Relaxed crystal structures

Ga(SO4)F (C2/c), relaxed in r2SCAN+rVV10:
{"group": "C2/c", "cell": {"a": 7.163, "b": 6.922, "c": 7.15, "beta": 119.81}, "sites": [["Ga", "4c", 0.25, 0.25, 0], ["S", "4e", 0, 0.1382, 0.25], ["O", "8f", 0.1011, 0.2672, 0.1627], ["O", "8f", 0.1646, 0.0188, 0.4256], ["F", "4e", 0, 0.6623, 0.25]]}

SOF4 (C2/c), relaxed in r2SCAN+rVV10:
{"group": "C2/c", "cell": {"a": 9.191, "b": 4.87, "c": 6.107, "beta": 110.07}, "sites": [["S", "4a", 0, 0, 0], ["O", "4e", 0, 0.1379, 0.25], ["F", "8f", 0.079, 0.2747, 0.964], ["F", "8f", 0.1655, 0.1309, 0.6236]]}

SOF4 (Imm2), relaxed in r2SCAN+rVV10:
{"group": "Imm2", "cell": {"a": 6.007, "b": 5.608, "c": 4.728}, "sites": [["S", "2a", 0, 0, 0], ["O", "2a", 0, 0, 0.2985], ["F", "4c", 0.2645, 0, 0.9435], ["F", "4d", 0, 0.2397, 0.8362]]}

Ga(SO4)F (Cm), relaxed in r2SCAN+rVV10:
{"group": "Cm", "cell": {"a": 9.158, "b": 5.251, "c": 7.626, "beta": 112.71}, "sites": [["Ga", "2a", 0.115, 0, 0.1623], ["Ga", "2a", 0.5105, 0, 0.8392], ["S", "2a", 0.8029, 0, 0.2339], ["S", "2a", 0.1532, 0, 0.7678], ["O", "2a", 0.7339, 0, 0.025], ["O", "2a", 0.2191, 0, 0.9768], ["O", "2a", 0.9777, 0, 0.3039], ["O", "2a", 0.2822, 0, 0.6963], ["O", "4b", 0.2531, 0.2701, 0.3106], ["O", "4b", 0.0542, 0.2301, 0.6919], ["F", "4b", -0.0214, 0.2498, 0.0007]]}

Ga(SO4)F (C2/m), relaxed in r2SCAN+rVV10:
{"group": "C2/m", "cell": {"a": 9.217, "b": 5.226, "c": 7.303, "beta": 104.7}, "sites": [["Ga", "4i", 0.9416, 0, 0.1687], ["S", "4i", 0.2881, 0, 0.2361], ["O", "4i", 0.2516, 0, 0.0285], ["O", "4i", 0.1544, 0, 0.3135], ["O", "8j", 0.8793, 0.27, 0.3102], ["F", "4g", 0, 0.2374, 0]]}

Ga2SO2(SO4)2F2 (Cm), relaxed in r2SCAN+rVV10:
{"group": "Cm", "cell": {"a": 9.12, "b": 5.253, "c": 10.336, "beta": 110.14}, "sites": [["Ga", "2a", 0.9831, 0, 0.1181], ["Ga", "2a", 0.3938, 0, 0.885], ["S", "2a", 0.3399, 0, 0.1726], ["S", "2a", 0.7082, 0, 0.8329], ["S", "2a", 0.79, 0, 0.4667], ["O", "2a", 0.2821, 0, 0.0215], ["O", "2a", 0.7682, 0, 0.985], ["O", "2a", 0.2076, 0, 0.2253], ["O", "2a", 0.5357, 0, 0.7817], ["O", "4b", 0.9358, 0.2694, 0.2278], ["O", "4b", 0.7622, 0.2303, 0.7793], ["O", "2a", 0.6484, 0, 0.4987], ["O", "2a", 0.9375, 0, 0.5782], ["F", "4b", 0.0243, 0.2516, 0.0041]]}

Ga2SO2(SO4)2F2 (C2), relaxed in r2SCAN+rVV10:
{"group": "C2", "cell": {"a": 5.255, "b": 9.129, "c": 9.555, "beta": 95.27}, "sites": [["Ga", "4c", 0.7704, 0.0628, 0.119], ["S", "4c", 0.7779, 0.7274, 0.1728], ["S", "2b", 0, 0.4517, 0.5], ["O", "4c", 0.7525, 0.7265, 0.0182], ["O", "4c", 0.7849, 0.88, 0.2253], ["O", "4c", 0.0583, 0.1523, 0.2292], ["O", "4c", 0.5172, 0.1525, 0.2285], ["O", "4c", 0.7915, 0.3705, 0.429], ["F", "2a", 0, 0.9778, 0], ["F", "2a", 0, 0.4784, 0]]}

Ga2SO2(SO4)2F2 (P1), relaxed in r2SCAN+rVV10:
{"group": "P1", "cell": {"a": 5.268, "b": 5.246, "c": 9.547, "alpha": 82.69, "beta": 98.83, "gamma": 119.69}, "sites": [["Ga", "1a", 0.1651, 0.0429, 0.119], ["Ga", "1a", 0.1138, 0.573, 0.8777], ["S", "1a", 0.5096, 0.7011, 0.1726], ["S", "1a", 0.431, 0.2426, 0.8241], ["S", "1a", 0.6959, 0.1449, 0.4972], ["O", "1a", 0.4713, 0.7188, 0.0166], ["O", "1a", 0.8249, 0.8493, 0.2258], ["O", "1a", 0.3753, 0.3901, 0.2296], ["O", "1a", 0.3723, 0.8504, 0.2294], ["O", "1a", 0.4624, 0.2229, 0.9802], ["O", "1a", 0.7247, 0.4023, 0.7714], ["O", "1a", 0.2745, 0.9456, 0.767], ["O", "1a", 0.2661, 0.4018, 0.767], ["O", "1a", 0.9446, 0.3796, 0.4323], ["O", "1a", 0.7225, 0.8954, 0.5633], ["F", "1a", 0.9712, 0.2254, -0.0007], ["F", "1a", 0.9711, 0.7248, -0.0022]]}

Ga2SO2F4(SO4)2 (Cm), relaxed in r2SCAN+rVV10:
{"group": "Cm", "cell": {"a": 5.249, "b": 19.837, "c": 5.271, "beta": 119.76}, "sites": [["Ga", "4b", 0, 0.1928, 0], ["S", "2a", 0.3339, 0, 0.5468], ["S", "4b", 0.1653, 0.3327, 0.3311], ["O", "4b", 0.1632, 0.2586, 0.3275], ["O", "4b", 0.3174, 0.3578, 0.6354], ["O", "4b", 0.3204, 0.3598, 0.1816], ["O", "4b", 0.3326, 0.0627, 0.6713], ["O", "4b", 0.3609, 0.1402, 0.1832], ["F", "2a", 0.0854, 0, 0.2237], ["F", "2a", 0.5883, 0, 0.4773], ["F", "4b", 0.1666, 0.2498, 0.8319]]}

Ga2SO2F4(SO4)2 (P1), relaxed in r2SCAN+rVV10:
{"group": "P1", "cell": {"a": 5.25, "b": 5.263, "c": 10.902, "alpha": 69.11, "beta": 90.86, "gamma": 119.89}, "sites": [["Ga", "1a", 0.4829, 0.9651, 0.1025], ["Ga", "1a", 0.0848, 0.1828, 0.8756], ["S", "1a", 0.1244, 0.2452, 0.1545], ["S", "1a", 0.772, 0.5622, 0.8246], ["S", "1a", 0.7591, 0.4079, 0.4997], ["O", "1a", 0.1905, 0.3841, 0.0073], ["O", "1a", 0.7059, 0.4176, 0.9722], ["O", "1a", 0.2559, 0.5017, 0.205], ["O", "1a", 0.9476, 0.9149, 0.7748], ["O", "1a", 0.2539, 0.0419, 0.2086], ["O", "1a", 0.9501, 0.4624, 0.7711], ["O", "1a", 0.7954, 0.0465, 0.2075], ["O", "1a", 0.4909, 0.4639, 0.7718], ["O", "1a", 0.8186, 0.7092, 0.4875], ["O", "1a", 0.5403, 0.1127, 0.6005], ["F", "1a", 0.1983, 0.9033, -0.01], ["F", "1a", 0.6999, 0.9036, -0.0099], ["F", "1a", 0.7087, 0.3846, 0.363], ["F", "1a", 0.0604, 0.4223, 0.4946]]}

SO3 (P31), relaxed in r2SCAN+rVV10:
{"group": "P3_1", "cell": {"a": 5.141, "c": 6.74}, "sites": [["S", "3a", 0.1683, -0.0577, 0], ["O", "3a", 1.0524, 0.9328, 0.2212], ["O", "3a", 0.4243, 0.2211, -0.0434], ["O", "3a", 0.1419, 0.6593, 0.97]]}

Ga(SO4)F (P1), relaxed in r2SCAN+rVV10:
{"group": "P1", "cell": {"a": 5.278, "b": 5.253, "c": 7.211, "alpha": 100.2, "beta": 90.9, "gamma": 119.87}, "sites": [["Ga", "1a", 0.1544, 0.1143, 0.1612], ["Ga", "1a", 0.094, 0.5055, 0.8386], ["S", "1a", 0.499, 0.8035, 0.2325], ["S", "1a", 0.4108, 0.1466, 0.767], ["O", "1a", 0.4567, 0.7316, 0.0238], ["O", "1a", 0.8165, 0.9807, 0.3038], ["O", "1a", 0.3654, 0.525, 0.309], ["O", "1a", 0.3631, 0.9837, 0.3079], ["O", "1a", 0.4467, 0.2155, 0.9757], ["O", "1a", 0.7021, 0.2743, 0.6967], ["O", "1a", 0.2467, 0.8163, 0.6911], ["O", "1a", 0.2481, 0.2768, 0.6905], ["F", "1a", 0.956, 0.226, 0.0001], ["F", "1a", 0.9558, 0.7256, 0]]}
